Relaxed crystal structures

Ti2CoIr (Fm-3m), relaxed in r2SCAN:
{"group": "Fm-3m", "cell": {"a": 6.107}, "sites": [["Ti", "8c", 0.25, 0.25, 0.25], ["Ir", "4a", 0, 0, 0], ["Co", "4b", 0.5, 0.5, 0.5]]}

Ti2CoIr (Fm-3m), no spin, relaxed in r2SCAN:
{"group": "Fm-3m", "cell": {"a": 6.069}, "sites": [["Ti", "8c", 0.25, 0.25, 0.25], ["Ir", "4a", 0, 0, 0], ["Co", "4b", 0.5, 0.5, 0.5]]}

Ir2TiGa (I4/mmm), relaxed in r2SCAN:
{"group": "I4/mmm", "cell": {"a": 4.443, "c": 5.843}, "sites": [["Ir", "4d", 0, 0.5, 0.25], ["Ti", "2a", 0, 0, 0], ["Ga", "2b", 0, 0, 0.5]]}
